Relaxed structures: P4/nmm NaMgAs(001) on P42/mnm TiO2(100)

3 cells of NaMgAs(001) on 4 of TiO2(100), with [110] along [001]; the film is strained by −0.9% and −4.2% in the plane and +1.6% along its normal. The learned potential PET-MAD placed the film on the substrate, for up to three pairs of terminations. DFT then relaxed up to 6 Å on each side of the interface, with the rest of the substrate held and the rest of the film rigid, and the same atoms of each slab alone.

The interface (18 As, 18 Mg, 18 Na, 64 O and 32 Ti atoms), relaxed in r2SCAN+rVV10:
150
Lattice="-5.9148 0 0 -2.9574 -9.175 0 0 0 53.76" pbc="T T F"
O -5.917 -7.46 7.066
O -2.959 -7.46 7.066
O -5.917 -2.873 7.066
O -2.959 -2.873 7.066
Ti -7.397 -6.964 8.041
Ti -4.44 -6.964 8.041
Ti -4.44 -2.377 8.041
Ti -1.482 -2.377 8.041
O -5.912 -5.762 8.823
O -2.955 -5.762 8.823
O -5.912 -1.175 8.823
O -2.955 -1.175 8.823
O -7.393 -8.17 9.41
O -4.435 -8.17 9.41
O -4.435 -3.583 9.41
O -1.478 -3.583 9.41
Ti -5.925 -4.62 10.283
Ti -2.967 -4.62 10.283
Ti -5.925 -0.033 10.283
Ti -2.967 -0.033 10.283
O -7.394 -5.435 11.178
O -4.437 -5.435 11.178
O -4.437 -0.848 11.178
O -1.479 -0.848 11.178
O -5.914 -7.725 11.692
O -2.957 -7.725 11.692
O -5.914 -3.138 11.692
O -2.957 -3.138 11.692
Ti -7.393 -6.881 12.597
Ti -4.436 -6.881 12.597
Ti -4.436 -2.294 12.597
Ti -1.479 -2.294 12.597
O -5.915 -5.983 13.495
O -2.957 -5.983 13.495
O -5.915 -1.396 13.495
O -2.957 -1.396 13.495
O -7.393 -8.277 13.992
O -4.436 -8.277 13.992
O -4.436 -3.689 13.992
O -1.479 -3.689 13.992
Ti -5.915 -4.588 14.89
Ti -2.957 -4.588 14.89
Ti -2.957 0 14.89
Ti 0 0 14.89
O -7.394 -5.485 15.788
O -4.436 -5.485 15.788
O -4.436 -0.898 15.788
O -1.479 -0.898 15.788
O -5.915 -7.779 16.286
O -2.957 -7.779 16.286
O -5.915 -3.192 16.286
O -2.957 -3.192 16.286
Ti -7.393 -6.881 17.184
Ti -4.436 -6.881 17.184
Ti -4.436 -2.294 17.184
Ti -1.479 -2.294 17.184
O -5.915 -5.983 18.082
O -2.957 -5.983 18.082
O -5.915 -1.396 18.082
O -2.957 -1.396 18.082
O -7.393 -8.277 18.58
O -4.436 -8.277 18.58
O -4.436 -3.689 18.58
O -1.479 -3.689 18.58
Ti -5.915 -4.588 19.478
Ti -2.957 -4.588 19.478
Ti -2.957 0 19.478
Ti 0 0 19.478
O -7.394 -5.452 20.406
O -4.435 -5.451 20.405
O -4.433 -0.866 20.397
O -1.482 -0.865 20.401
O -2.956 -7.759 20.924
O -5.915 -7.746 20.909
O -5.919 -3.165 20.909
O -2.954 -3.161 20.906
Ti -7.386 -6.891 21.774
Ti -4.441 -6.892 21.775
Ti -4.435 -2.3 21.758
Ti -1.48 -2.294 21.76
O -5.911 -5.859 22.716
O -2.959 -5.885 22.702
O -5.914 -1.285 22.668
O -2.96 -1.294 22.705
O -4.429 -3.488 23.245
O -7.371 -8.064 23.27
O -4.464 -8.066 23.269
O -1.48 -3.481 23.27
Ti -5.912 -4.601 24.02
Ti -2.95 -4.639 23.995
Ti -5.918 -0.022 23.963
Ti -2.963 -0.092 24.062
O -7.394 -5.114 25.087
O -4.426 -5.048 25.112
O -4.482 -0.545 25.055
O -1.445 -0.549 25.055
Na -6.129 -6.341 26.84
Na -6.008 -0.901 27.01
Na -3.165 -4.104 27.13
As -3.099 -6.91 28.312
As -6.065 -3.812 28.378
As -3.099 -0.835 28.353
Mg -7.531 -8.444 29.887
Mg -4.584 -8.444 29.862
Mg -7.54 -5.389 29.917
Mg -4.582 -5.391 29.931
Mg -4.575 -2.312 29.944
Mg -1.631 -2.312 29.96
As -6.057 -6.919 31.529
As -6.061 -0.769 31.55
As -3.104 -3.872 31.559
Na -3.102 -6.911 32.572
Na -6.06 -3.853 32.572
Na -3.102 -0.794 32.572
Na -6.059 -6.909 34.511
Na -3.102 -3.851 34.511
Na -6.059 -0.793 34.511
As -3.101 -6.91 35.555
As -6.058 -3.852 35.555
As -3.101 -0.794 35.555
Mg -7.538 -8.438 37.14
Mg -4.581 -8.438 37.141
Mg -7.538 -5.38 37.141
Mg -4.58 -5.38 37.14
Mg -4.581 -2.322 37.141
Mg -1.623 -2.322 37.14
As -6.059 -6.91 38.725
As -3.102 -3.852 38.725
As -6.059 -0.794 38.725
Na -3.102 -6.911 39.769
Na -6.06 -3.853 39.769
Na -3.102 -0.794 39.769
Na -6.059 -6.909 41.708
Na -3.102 -3.851 41.708
Na -6.059 -0.793 41.708
As -3.105 -6.907 42.709
As -6.062 -3.849 42.709
As -3.105 -0.791 42.709
Mg -7.543 -8.437 44.285
Mg -4.585 -8.436 44.285
Mg -7.542 -5.378 44.285
Mg -4.585 -5.378 44.285
Mg -4.585 -2.319 44.285
Mg -1.628 -2.32 44.285
As -6.063 -6.907 45.884
As -3.106 -3.849 45.884
As -6.063 -0.79 45.884
Na -3.106 -6.903 46.818
Na -6.063 -3.845 46.818
Na -3.106 -0.787 46.818

The strained slab of P4/nmm NaMgAs(001) alone (18 As, 18 Mg and 18 Na atoms), relaxed in r2SCAN+rVV10:
54
Lattice="-5.9148 0 0 -2.9574 -9.175 0 0 0 33.6" pbc="T T F"
Na -6.06 -6.902 7.063
Na -3.101 -3.848 7.062
Na -6.059 -0.783 7.063
As -3.102 -6.906 8.01
As -6.059 -3.848 8.01
As -3.102 -0.789 8.009
Mg -7.538 -8.435 9.618
Mg -4.581 -8.435 9.619
Mg -7.538 -5.377 9.619
Mg -4.581 -5.377 9.618
Mg -4.581 -2.318 9.617
Mg -1.623 -2.318 9.617
As -6.059 -6.906 11.201
As -3.102 -3.847 11.2
As -6.059 -0.79 11.2
Na -3.102 -6.908 12.234
Na -6.06 -3.85 12.234
Na -3.102 -0.791 12.234
Na -6.059 -6.906 14.173
Na -3.102 -3.848 14.173
Na -6.059 -0.79 14.173
As -3.101 -6.907 15.217
As -6.058 -3.849 15.217
As -3.101 -0.791 15.217
Mg -7.537 -8.435 16.802
Mg -4.58 -8.435 16.803
Mg -7.538 -5.377 16.803
Mg -4.58 -5.377 16.802
Mg -4.58 -2.319 16.803
Mg -1.623 -2.319 16.802
As -6.059 -6.907 18.387
As -3.102 -3.849 18.387
As -6.059 -0.791 18.387
Na -3.102 -6.908 19.431
Na -6.06 -3.85 19.431
Na -3.102 -0.791 19.431
Na -6.059 -6.906 21.37
Na -3.102 -3.848 21.37
Na -6.059 -0.79 21.37
As -3.105 -6.904 22.371
As -6.062 -3.846 22.371
As -3.105 -0.788 22.371
Mg -7.543 -8.434 23.946
Mg -4.585 -8.433 23.947
Mg -7.542 -5.375 23.947
Mg -4.585 -5.375 23.946
Mg -4.585 -2.316 23.947
Mg -1.628 -2.317 23.946
As -6.063 -6.904 25.546
As -3.106 -3.846 25.546
As -6.063 -0.787 25.546
Na -3.106 -6.9 26.48
Na -6.063 -3.842 26.48
Na -3.106 -0.784 26.48
